Relaxed structures from a DFT study of interstitial C near the interface of SiO2 on the polar faces of 4H-SiC

They can include metastable forms and reference structures, such as a clean host or a free molecule. Learned potentials proposed many of the starting structures, and made any amorphous part.

A periodic cell (C92H8O63Si120), relaxed in r2SCAN:
283
Lattice="11.0972 0 0 -0.4268 11.089 0 -0.8096 0.6209 25.9901" pbc="T T T"
C 4.059 4.635 0.504
C 4.927 1.636 0.645
C 3.17 7.624 0.623
C 7.96 1.04 0.729
C 0.971 5.301 0.722
C 6.157 6.862 0.695
C 8.277 9.023 0.7
C 10.849 0.109 0.758
C 1.884 2.381 0.754
C 10.013 3.05 0.779
C 7.032 3.888 0.771
C 9.182 6.064 0.812
C 0.182 8.287 0.797
C 5.301 9.815 0.781
C 2.315 10.558 0.753
Si 3.623 2.898 1.233
Si 2.753 5.853 1.168
Si 6.594 2.173 1.341
Si 5.738 5.129 1.29
Si 4.876 8.084 1.33
Si 1.894 8.816 1.338
Si 7.032 10.319 1.265
Si 1.458 0.66 1.374
Si 0.605 3.578 1.378
Si 8.736 4.315 1.386
Si -0.226 6.583 1.431
Si 7.853 7.318 1.35
Si 9.983 9.497 1.374
Si 4.031 11.041 1.358
Si 9.631 1.363 1.489
C 2.75 5.841 3.121
C 6.594 2.148 3.229
C 3.619 2.897 3.159
C 5.729 5.109 3.19
C 7.875 7.316 3.231
C 4.878 8.069 3.213
C 1.905 8.803 3.226
C 7.034 10.309 3.186
C 4.034 11.034 3.236
C 1.468 0.666 3.254
C 9.602 1.385 3.324
C 0.619 3.607 3.256
C 8.735 4.353 3.258
C -0.222 6.569 3.284
C 10 9.518 3.254
Si 5.31 3.384 3.838
Si 2.34 4.124 3.818
Si 4.449 6.338 3.82
Si 1.497 7.07 3.847
Si 6.592 8.568 3.833
Si 6.171 0.426 3.856
Si 3.184 1.176 3.853
Si 0.21 1.893 3.915
Si 8.298 2.629 3.885
Si 10.445 4.841 3.887
Si 7.438 5.591 3.851
Si 9.582 7.802 3.885
Si 3.607 9.304 3.861
Si 0.619 10.024 3.876
Si 8.726 10.748 3.893
C 6.171 0.414 5.749
C 5.314 3.378 5.739
C 2.344 4.123 5.73
C 7.443 5.593 5.742
C 4.455 6.34 5.724
C 1.495 7.07 5.743
C 6.591 8.563 5.732
C 3.185 1.17 5.755
C 0.202 1.894 5.789
C 8.298 2.628 5.766
C 10.444 4.846 5.766
C 9.586 7.804 5.766
C 3.609 9.301 5.755
C 0.623 10.027 5.77
C 8.726 10.752 5.774
Si 1.483 0.666 6.401
Si 9.58 1.393 6.384
Si 6.587 2.135 6.376
Si 3.614 2.89 6.384
Si 0.641 3.626 6.379
Si 8.729 4.358 6.371
Si 5.731 5.108 6.359
Si 2.764 5.841 6.38
Si -0.215 6.576 6.37
Si 7.866 7.324 6.362
Si 4.886 8.064 6.369
Si 1.909 8.795 6.387
Si 10.012 9.529 6.397
Si 7.017 10.275 6.393
Si 4.038 11.024 6.387
C 8.733 4.356 8.248
C 5.729 5.11 8.243
C -0.21 6.58 8.245
C 7.864 7.331 8.237
C 1.482 0.668 8.29
C 9.579 1.39 8.256
C 6.584 2.126 8.259
C 3.616 2.884 8.283
C 0.647 3.626 8.257
C 2.762 5.84 8.278
C 4.888 8.062 8.264
C 1.909 8.795 8.277
C 10.014 9.534 8.28
C 7.017 10.278 8.284
C 4.037 11.019 8.283
Si 6.995 3.857 8.84
Si 9.165 6.112 8.829
Si 7.877 0.917 8.916
Si 4.885 1.65 8.94
Si 1.913 2.4 8.925
Si 10.042 3.105 8.852
Si 4.036 4.607 8.919
Si 1.055 5.345 8.911
Si 6.166 6.829 8.89
Si 3.19 7.564 8.917
Si 0.201 8.3 8.902
Si 8.299 9.045 8.904
Si 5.311 9.782 8.921
Si 2.335 10.52 8.915
Si -0.661 11.265 8.909
C 10.054 3.094 10.713
C 6.988 3.847 10.692
C 9.165 6.118 10.678
C 7.882 0.921 10.827
C 1.912 2.407 10.831
C 4.041 4.607 10.827
C 1.055 5.342 10.82
C 6.168 6.828 10.788
C 3.194 7.565 10.824
C 0.197 8.294 10.793
C 8.299 9.044 10.799
C 5.312 9.781 10.824
C 2.332 10.52 10.802
C -0.664 11.272 10.799
C 4.884 1.648 10.87
Si 8.736 4.353 11.11
Si 1.478 0.67 11.411
Si 5.774 5.091 11.397
Si -0.254 6.56 11.402
Si 7.884 7.298 11.393
Si 1.899 8.798 11.426
Si 10.018 9.541 11.402
Si 7.021 10.278 11.443
Si 9.592 1.424 11.458
Si 6.61 2.162 11.456
Si 3.604 2.899 11.506
Si 0.608 3.621 11.458
Si 2.766 5.842 11.46
Si 4.902 8.058 11.467
Si 4.026 10.994 11.482
C 8.742 4.337 12.834
C 1.486 0.67 13.262
C 5.818 5.079 13.28
C -0.282 6.532 13.305
C 7.903 7.269 13.289
C 1.881 8.795 13.303
C 10.021 9.556 13.27
C 7.019 10.277 13.329
C 9.593 1.45 13.436
C 6.625 2.175 13.391
C 0.569 3.625 13.406
C 2.785 5.856 13.367
C 4.918 8.051 13.411
C 4.027 10.976 13.404
C 3.588 2.917 13.472
Si 7.641 5.437 13.809
Si 8.364 2.875 13.891
Si 10.201 4.79 13.859
Si 4.554 6.295 13.932
Si 1.423 7.071 13.906
Si 9.598 7.814 13.854
Si 0.621 10.046 13.901
Si 8.73 10.774 13.928
Si 6.172 0.428 13.971
Si 3.168 1.138 13.968
Si 0.244 1.87 13.996
Si 5.353 3.41 13.974
Si 2.247 4.19 14.047
Si 6.66 8.523 13.966
Si 3.558 9.214 14.042
C 8.726 4.405 15.159
H 1.261 7.144 15.353
O 9.533 7.942 15.485
O 0.672 10.213 15.549
O 6.06 0.456 15.592
O 2.982 0.996 15.595
O 0.494 1.682 15.632
O 5.525 3.626 15.61
O 4.783 6.159 15.565
O 6.974 8.552 15.601
O 8.709 10.505 15.551
O 1.986 4.479 15.666
O 3.332 8.939 15.664
Si 8.474 9.001 16.13
Si 1.542 0.547 16.238
H 8.709 4.45 16.245
Si 5.182 4.912 16.534
Si 2.397 5.127 17.099
O 2.45 6.741 17.104
Si 3.08 8.241 17.123
Si 6.194 0.756 17.157
O 7.426 1.793 17.354
O 3.872 4.548 17.415
O 6.252 5.301 17.68
O 8.727 8.939 17.695
O 1.791 0.43 17.837
O 4.868 1.476 17.769
H -0.059 2.271 17.819
O 4.539 8.179 17.806
O 9.823 11.503 17.755
O 6.055 10.416 17.875
C 10.165 1.607 17.96
O 2.09 9.081 18.092
O 1.494 4.587 18.334
Si 8.488 2.242 18.476
O 8.628 3.85 18.594
Si 5.566 9.077 18.653
O 8.936 6.517 18.763
Si 8.373 8.025 18.96
Si 1.513 10.329 18.951
O 6.764 8.085 19.079
Si 4.54 2.231 19.171
O 2.977 2.619 19.326
Si 5.835 5.07 19.272
O 5.478 3.502 19.436
Si 8.639 5.147 19.568
Si 1.869 3.732 19.672
H 4.756 5.945 19.717
O 0.095 10.046 19.669
O 8.058 1.49 19.845
O 4.857 9.568 20.004
O 0.484 3.05 20.198
O 7.154 5.308 20.191
O 2.517 10.666 20.199
O 4.964 1.181 20.317
O 9.037 8.652 20.278
O 9.744 4.908 20.714
Si 4.065 10.777 20.697
Si -0.996 9.734 20.817
O 2.416 4.68 20.894
Si 8.647 1.19 21.32
Si -0.544 3.644 21.327
O 9.267 11.042 21.295
O 9.502 2.505 21.743
O 1.036 6.727 21.758
O -0.246 9.057 22.085
Si 1.641 5.282 22.191
O 4.525 10.676 22.247
O 7.357 0.935 22.274
O 0.403 4.246 22.515
Si 0.179 7.667 22.764
Si 5.616 11.526 23.106
O 9.955 6.817 23.207
O 2.527 5.545 23.517
O 5.215 1.581 23.854
O 8.839 4.463 24.093
O 1.131 7.937 24.052
O 4.077 3.705 24.213
O 9.773 2.034 24.315
O 5.081 5.987 24.311
O 3.933 8.178 24.265
O 6.676 8.247 24.272
O 2.394 10.121 24.333
O 8.699 10.381 24.326
O 6.146 10.649 24.34
O -0.004 11.228 24.33
O 2.609 1.585 24.364
Si 9.588 5.885 24.47
Si 3.674 5.185 24.611
Si 4.058 2.213 24.756
Si 5.321 7.513 24.818
Si 2.441 8.565 24.766
Si 7.314 9.667 24.841
Si 1.496 11.317 24.902
Si 9.631 11.625 24.885
Si 8.802 3.124 25.042
O 7.451 2.139 25.32
O -0.094 5.672 25.28
O 8.54 6.762 25.353
H 0.994 3.014 25.649
H 6.255 4.498 25.666
H -0.647 8.861 25.692
H 4.456 10.445 25.679

A periodic cell (C92H8O63Si120, charge +1, net moment 1 μB), relaxed in r2SCAN:
283
Lattice="11.0972 0 0 -0.4268 11.089 0 -0.8096 0.6209 25.9901" pbc="T T T"
C 4.062 4.628 0.515
C 3.17 7.619 0.64
C 7.958 1.036 0.749
C 4.938 1.625 0.65
C 0.97 5.294 0.737
C 6.157 6.858 0.711
C 8.275 9.024 0.71
C 10.851 0.107 0.77
C 1.886 2.376 0.765
C 10.011 3.045 0.792
C 7.031 3.884 0.79
C 9.181 6.061 0.823
C 0.182 8.284 0.811
C 5.304 9.809 0.786
C 2.318 10.555 0.762
Si 3.627 2.89 1.237
Si 2.752 5.846 1.178
Si 5.737 5.125 1.306
Si 4.876 8.079 1.342
Si 7.031 10.316 1.279
Si 1.459 0.655 1.385
Si 6.595 2.17 1.361
Si 0.604 3.571 1.391
Si 8.735 4.312 1.4
Si -0.228 6.58 1.443
Si 7.852 7.317 1.361
Si 1.894 8.813 1.35
Si 9.982 9.495 1.385
Si 4.034 11.036 1.367
Si 9.632 1.359 1.503
C 2.744 5.838 3.136
C 6.588 2.147 3.248
C 3.615 2.892 3.17
C 5.722 5.107 3.207
C 7.87 7.315 3.245
C 4.872 8.068 3.227
C 1.899 8.801 3.241
C 7.027 10.307 3.202
C 4.03 11.031 3.249
C 1.463 0.663 3.268
C 9.596 1.383 3.34
C 0.613 3.603 3.272
C 8.73 4.351 3.274
C -0.228 6.567 3.298
C 9.994 9.517 3.269
Si 2.334 4.12 3.828
Si 4.441 6.337 3.832
Si 6.585 8.567 3.846
Si 6.164 0.424 3.87
Si 3.179 1.174 3.863
Si 0.204 1.89 3.929
Si 8.292 2.628 3.9
Si 5.303 3.383 3.852
Si 10.439 4.839 3.9
Si 7.432 5.59 3.864
Si 1.49 7.068 3.859
Si 9.575 7.8 3.897
Si 3.6 9.303 3.873
Si 0.612 10.022 3.888
Si 8.719 10.746 3.907
C 2.333 4.122 5.746
C 4.443 6.341 5.741
C 6.579 8.562 5.749
C 6.158 0.414 5.767
C 3.174 1.17 5.772
C 0.19 1.894 5.808
C 8.287 2.629 5.784
C 5.302 3.378 5.757
C 10.433 4.847 5.783
C 7.431 5.593 5.759
C 1.483 7.071 5.761
C 9.574 7.805 5.784
C 3.596 9.301 5.772
C 0.611 10.027 5.788
C 8.713 10.752 5.792
Si 1.471 0.666 6.414
Si 9.568 1.393 6.397
Si 6.574 2.135 6.388
Si 3.601 2.89 6.396
Si 0.629 3.626 6.392
Si 8.716 4.359 6.384
Si 5.718 5.109 6.372
Si 2.751 5.842 6.392
Si -0.227 6.576 6.383
Si 7.853 7.325 6.374
Si 4.873 8.065 6.382
Si 1.896 8.796 6.401
Si 9.999 9.529 6.41
Si 7.003 10.275 6.406
Si 4.025 11.024 6.401
C 1.464 0.671 8.311
C 9.562 1.392 8.276
C 6.566 2.128 8.277
C 3.597 2.886 8.303
C 0.629 3.628 8.277
C 8.716 4.358 8.267
C 5.711 5.112 8.261
C 2.744 5.843 8.297
C -0.228 6.583 8.265
C 7.847 7.333 8.255
C 4.871 8.065 8.284
C 1.892 8.799 8.299
C 9.996 9.536 8.3
C 6.998 10.28 8.304
C 4.018 11.021 8.306
Si 9.146 6.116 8.843
Si 7.857 0.918 8.927
Si 1.894 2.401 8.938
Si 10.022 3.109 8.864
Si 6.976 3.859 8.852
Si 4.017 4.61 8.932
Si 1.037 5.348 8.924
Si 6.148 6.832 8.903
Si 3.173 7.567 8.932
Si 0.182 8.302 8.917
Si 8.28 9.047 8.917
Si 5.292 9.785 8.937
Si 2.315 10.524 8.934
Si -0.68 11.267 8.922
Si 4.867 1.653 8.952
C 10.03 3.099 10.733
C 6.964 3.851 10.709
C 9.142 6.122 10.697
C 7.855 0.924 10.845
C 4.016 4.612 10.847
C 1.032 5.347 10.844
C 6.145 6.833 10.807
C 3.172 7.57 10.847
C 0.174 8.298 10.815
C 8.275 9.048 10.818
C 2.304 10.528 10.835
C -0.688 11.277 10.825
C 4.859 1.653 10.89
C 1.886 2.41 10.858
C 5.287 9.787 10.85
Si 8.709 4.359 11.123
Si 1.449 0.678 11.43
Si 5.749 5.096 11.408
Si -0.28 6.565 11.417
Si 7.86 7.303 11.407
Si 1.875 8.8 11.443
Si 9.991 9.543 11.416
Si 9.56 1.427 11.457
Si 6.585 2.167 11.468
Si 3.583 2.904 11.517
Si 0.582 3.628 11.465
Si 2.745 5.846 11.478
Si 4.881 8.062 11.485
Si 6.999 10.28 11.459
Si 4.001 11.002 11.501
C 8.712 4.344 12.85
C 1.445 0.682 13.321
C 5.788 5.083 13.293
C -0.309 6.538 13.325
C 7.875 7.278 13.309
C 1.854 8.8 13.326
C 9.991 9.561 13.295
C 6.596 2.178 13.408
C 2.759 5.862 13.394
C 4.895 8.058 13.438
C 6.996 10.281 13.354
C 3.991 10.986 13.436
C 9.546 1.455 13.462
C 3.559 2.923 13.493
C 0.539 3.636 13.45
Si 7.603 5.45 13.817
Si 0.178 1.887 13.93
Si 8.32 2.894 13.913
Si 10.157 4.81 13.88
Si 1.394 7.074 13.929
Si 9.569 7.815 13.877
Si 0.587 10.034 13.911
Si 6.148 0.43 13.988
Si 3.143 1.157 13.991
Si 5.328 3.415 13.987
Si 4.534 6.301 13.953
Si 6.638 8.529 13.994
Si 8.698 10.772 13.958
Si 2.234 4.2 14.072
Si 3.535 9.218 14.061
C 8.673 4.433 15.174
H 1.232 7.146 15.377
O 9.519 7.949 15.51
O 6.05 0.421 15.608
O 2.906 1.053 15.636
O 5.495 3.616 15.621
O 4.779 6.16 15.585
O 6.968 8.569 15.63
O 0.637 10.202 15.574
O 8.717 10.522 15.595
O 1.976 4.455 15.702
O 3.298 8.962 15.687
O 0.365 1.631 15.775
Si 8.467 9.008 16.164
Si 1.576 0.451 16.315
H 8.642 4.487 16.259
Si 5.187 4.909 16.547
C -0.483 2.393 16.644
H -0.053 3.353 16.904
Si 2.406 5.13 17.128
O 2.435 6.744 17.118
Si 3.083 8.235 17.137
Si 6.206 0.725 17.168
O 7.433 1.774 17.343
O 3.883 4.569 17.445
O 10.029 1.655 17.579
O 6.287 5.257 17.674
O 8.749 8.966 17.733
O 4.867 1.435 17.752
O 4.552 8.159 17.789
O 6.08 10.395 17.898
O 1.222 11.477 17.905
O 2.102 9.094 18.105
Si 8.629 2.165 18.335
O 1.498 4.566 18.346
O 8.797 3.762 18.524
O 8.959 6.479 18.716
Si 5.577 9.044 18.657
Si 8.391 7.984 18.966
Si 1.484 10.277 19.019
O 6.778 8.044 19.065
Si 4.551 2.188 19.159
O 2.989 2.58 19.285
Si 5.896 5.005 19.27
O 5.504 3.445 19.419
Si 8.73 5.075 19.502
O 8.398 1.341 19.69
Si 1.887 3.687 19.675
O 0.049 9.987 19.677
H 4.852 5.899 19.758
O 4.83 9.517 19.991
O 7.251 5.178 20.141
O 0.515 2.977 20.181
O 2.495 10.634 20.241
O 4.966 1.124 20.29
O 9.034 8.581 20.309
O 9.831 4.87 20.653
Si 4.063 10.731 20.706
O 2.444 4.624 20.893
Si -1 9.657 20.87
Si 8.718 1.136 21.275
Si -0.506 3.591 21.307
O 9.295 10.962 21.388
O 9.511 2.478 21.72
O 1.059 6.667 21.767
O 7.345 0.925 22.125
O -0.204 8.99 22.101
Si 1.667 5.224 22.198
O 4.547 10.643 22.242
O 0.431 4.181 22.505
Si 0.208 7.598 22.787
Si 5.649 11.528 23.058
O 9.968 6.769 23.21
O 2.544 5.49 23.523
O 5.239 1.578 23.806
O 8.827 4.449 24.105
O 1.154 7.877 24.071
O 4.13 3.695 24.237
O 9.742 2.018 24.316
O 5.088 5.989 24.322
O 3.938 8.178 24.281
O 6.672 8.255 24.288
O 2.371 10.098 24.334
O 8.736 10.351 24.348
O 6.211 10.681 24.295
O 0.007 11.258 24.333
O 2.648 1.567 24.364
Si 9.582 5.864 24.488
Si 3.694 5.168 24.626
Si 4.098 2.195 24.752
Si 5.323 7.512 24.835
Si 2.443 8.549 24.783
Si 7.33 9.668 24.847
Si 1.506 11.315 24.909
Si 9.638 11.621 24.897
Si 8.789 3.114 25.057
O 7.431 2.144 25.34
O -0.1 5.655 25.298
O 8.539 6.757 25.362
H 0.992 3.008 25.659
H 6.252 4.492 25.685
H -0.65 8.858 25.706
H 4.463 10.439 25.682

A periodic cell (C92H8O63Si120, charge -3, net moment 1 μB), relaxed in r2SCAN:
283
Lattice="11.0972 0 0 -0.4268 11.089 0 -0.8096 0.6209 25.9901" pbc="T T T"
C 4.061 4.65 0.494
C 4.936 1.649 0.631
C 3.17 7.648 0.626
C 7.96 1.067 0.737
C 1.892 2.401 0.748
C 0.975 5.315 0.73
C 6.162 6.879 0.695
C 8.281 9.043 0.704
C 10.851 0.125 0.753
C 10.01 3.074 0.77
C 7.026 3.911 0.777
C 9.18 6.082 0.809
C 0.183 8.305 0.802
C 5.304 9.83 0.779
C 2.316 10.583 0.754
Si 3.632 2.914 1.229
Si 2.765 5.87 1.176
Si 5.727 5.147 1.304
Si 4.878 8.098 1.341
Si 1.894 8.838 1.342
Si 7.034 10.338 1.281
Si 1.451 0.687 1.382
Si 6.586 2.195 1.354
Si 0.604 3.584 1.387
Si 8.734 4.332 1.382
Si -0.228 6.601 1.437
Si 7.851 7.339 1.356
Si 9.982 9.518 1.382
Si 4.034 11.062 1.358
Si 9.645 1.382 1.494
C 2.746 5.848 3.124
C 6.581 2.158 3.232
C 3.609 2.904 3.162
C 5.718 5.121 3.198
C 7.867 7.323 3.235
C 4.869 8.083 3.218
C 1.899 8.809 3.228
C 7.026 10.312 3.193
C 4.028 11.047 3.236
C 1.462 0.671 3.259
C 9.59 1.399 3.328
C 0.61 3.617 3.258
C 8.728 4.36 3.256
C -0.233 6.583 3.284
C 9.993 9.534 3.262
Si 5.299 3.388 3.835
Si 2.325 4.129 3.822
Si 4.437 6.348 3.814
Si 1.488 7.07 3.85
Si 6.578 8.576 3.834
Si 6.166 0.429 3.858
Si 3.173 1.179 3.858
Si 0.199 1.899 3.902
Si 8.283 2.63 3.889
Si 10.439 4.848 3.886
Si 7.427 5.594 3.855
Si 9.572 7.809 3.885
Si 3.598 9.314 3.864
Si 0.615 10.029 3.88
Si 8.71 10.761 3.892
C 5.291 3.364 5.743
C 2.327 4.107 5.735
C 7.423 5.581 5.746
C 4.434 6.326 5.727
C 1.475 7.058 5.746
C 6.571 8.546 5.738
C 6.15 0.401 5.754
C 3.167 1.153 5.762
C 0.183 1.88 5.788
C 8.277 2.619 5.77
C 10.423 4.836 5.768
C 9.564 7.793 5.769
C 3.589 9.286 5.76
C 0.603 10.012 5.776
C 8.705 10.739 5.778
Si 1.466 0.654 6.403
Si 9.56 1.383 6.382
Si 6.567 2.126 6.38
Si 3.594 2.876 6.387
Si 0.624 3.615 6.378
Si 8.707 4.349 6.372
Si 5.711 5.096 6.361
Si 2.743 5.83 6.381
Si -0.233 6.567 6.371
Si 7.845 7.314 6.364
Si 4.865 8.053 6.373
Si 1.891 8.785 6.391
Si 9.992 9.518 6.398
Si 6.995 10.265 6.395
Si 4.018 11.01 6.393
C -0.232 6.585 8.25
C 7.843 7.331 8.245
C 1.462 0.668 8.296
C 9.558 1.392 8.258
C 6.561 2.126 8.267
C 3.597 2.885 8.294
C 0.627 3.627 8.259
C 8.712 4.358 8.254
C 5.707 5.112 8.25
C 2.745 5.841 8.284
C 4.867 8.065 8.274
C 1.89 8.794 8.287
C 9.992 9.536 8.285
C 6.995 10.277 8.291
C 4.017 11.022 8.294
Si 6.972 3.858 8.841
Si 9.145 6.115 8.832
Si 7.854 0.917 8.915
Si 1.892 2.401 8.927
Si 10.021 3.108 8.85
Si 4.015 4.608 8.929
Si 1.036 5.351 8.905
Si 6.142 6.833 8.896
Si 3.17 7.566 8.927
Si 0.181 8.305 8.907
Si 8.277 9.047 8.907
Si 5.288 9.786 8.93
Si 2.315 10.521 8.922
Si -0.683 11.268 8.909
Si 4.863 1.65 8.951
C 10.03 3.107 10.71
C 6.965 3.856 10.696
C 9.143 6.128 10.684
C 7.859 0.93 10.828
C 1.89 2.417 10.833
C 4.016 4.613 10.841
C 1.036 5.36 10.813
C 6.144 6.837 10.799
C 3.171 7.578 10.841
C 0.176 8.308 10.801
C 8.275 9.054 10.802
C 5.284 9.792 10.84
C 2.31 10.529 10.812
C -0.688 11.281 10.797
C 4.859 1.654 10.885
Si 8.712 4.362 11.111
Si 1.453 0.677 11.415
Si 0.586 3.64 11.445
Si 5.749 5.095 11.404
Si -0.275 6.572 11.403
Si 7.861 7.308 11.397
Si 1.874 8.812 11.449
Si 9.993 9.554 11.405
Si 6.997 10.285 11.446
Si 9.571 1.434 11.455
Si 6.585 2.168 11.461
Si 3.577 2.898 11.526
Si 2.745 5.851 11.47
Si 4.878 8.066 11.483
Si 3.994 11.005 11.51
C 8.712 4.341 12.836
C 1.449 0.671 13.25
C 5.792 5.073 13.287
C -0.307 6.541 13.305
C 7.876 7.271 13.294
C 1.845 8.807 13.335
C 9.989 9.564 13.271
C 6.991 10.28 13.331
C 9.569 1.461 13.424
C 6.6 2.173 13.394
C 0.546 3.657 13.366
C 2.759 5.86 13.382
C 4.891 8.053 13.435
C 3.984 10.982 13.443
C 3.551 2.906 13.5
Si 10.179 4.796 13.848
Si 7.615 5.438 13.815
Si 9.574 7.823 13.846
Si 8.344 2.873 13.897
Si 4.532 6.292 13.942
Si 1.394 7.076 13.919
Si 0.577 10.076 13.939
Si 8.703 10.787 13.924
Si 6.141 0.424 13.976
Si 0.232 1.907 13.955
Si 5.322 3.399 13.971
Si 6.638 8.527 13.974
Si 3.088 1.126 14.061
Si 2.22 4.185 14.051
Si 3.525 9.22 14.073
C 8.709 4.404 15.158
H 1.227 7.127 15.369
O 0.552 1.874 15.537
O 9.517 7.944 15.482
O 8.662 10.515 15.548
O 6.062 0.421 15.599
O 5.524 3.602 15.607
O 4.785 6.138 15.578
O 6.965 8.546 15.613
O 0.546 10.253 15.569
O 2.821 0.954 15.65
O 1.988 4.47 15.677
O 3.305 8.916 15.698
Si 8.469 9.011 16.124
H 8.701 4.434 16.244
Si 1.272 0.589 16.408
Si 5.194 4.884 16.532
Si 2.415 5.091 17.109
O 2.47 6.701 17.11
Si 6.272 0.726 17.153
Si 3.084 8.206 17.152
O -0.259 0.552 17.336
O 7.556 1.687 17.308
O 3.896 4.523 17.43
H -0.046 2.572 17.739
O 6.287 5.242 17.668
O 8.754 8.953 17.691
O 4.975 1.493 17.764
C 10.393 1.707 17.821
O 4.563 8.143 17.808
O 6.085 10.373 17.875
O 1.635 11.451 17.895
O 2.1 8.965 18.187
Si 8.723 2.107 18.361
O 1.535 4.551 18.362
O 8.753 3.747 18.539
Si 5.611 9.027 18.643
O 8.996 6.468 18.693
Si 8.431 7.975 18.925
O 6.817 8.024 19.044
Si 1.59 10.284 18.994
Si 4.611 2.19 19.176
Si 5.922 5.012 19.269
O 3.059 2.608 19.35
O 5.538 3.461 19.483
Si 8.745 5.061 19.478
Si 1.94 3.702 19.697
H 4.871 5.909 19.741
O 0.133 10.053 19.674
O 8.18 1.415 19.755
O 4.936 9.503 20.019
O 7.273 5.234 20.137
O 9.103 8.593 20.245
O 5.001 1.103 20.297
O 0.594 2.988 20.252
O 2.57 10.54 20.291
O 9.852 4.869 20.635
Si 4.126 10.702 20.716
Si -0.96 9.706 20.803
O 2.466 4.678 20.909
Si 8.689 1.164 21.261
Si -0.483 3.603 21.309
O 9.275 10.984 21.304
O 9.543 2.478 21.707
O 1.056 6.71 21.761
O -0.217 9.038 22.078
O 7.38 0.952 22.212
Si 1.665 5.269 22.2
O 4.606 10.63 22.257
O 0.427 4.232 22.516
Si 0.202 7.653 22.769
Si 5.662 11.549 23.091
O 9.967 6.815 23.2
O 2.539 5.538 23.526
O 5.211 1.594 23.795
O 1.151 7.933 24.049
O 8.851 4.477 24.076
O 4.122 3.723 24.204
O 2.626 1.605 24.349
O 9.741 2.041 24.308
O 5.085 6.019 24.297
O 3.935 8.209 24.268
O 6.664 8.29 24.263
O 2.38 10.139 24.321
O 8.724 10.38 24.322
O 6.198 10.714 24.347
O 0.003 11.274 24.322
Si 9.59 5.896 24.476
Si 3.692 5.194 24.624
Si 4.079 2.227 24.747
Si 5.32 7.54 24.828
Si 2.442 8.589 24.781
Si 7.33 9.691 24.854
Si 1.501 11.346 24.909
Si 9.634 11.641 24.892
Si 8.788 3.146 25.045
O 7.421 2.191 25.314
O -0.093 5.695 25.281
O 8.538 6.784 25.342
H 1 3.036 25.643
H 6.25 4.515 25.673
H -0.651 8.88 25.697
H 4.459 10.464 25.677
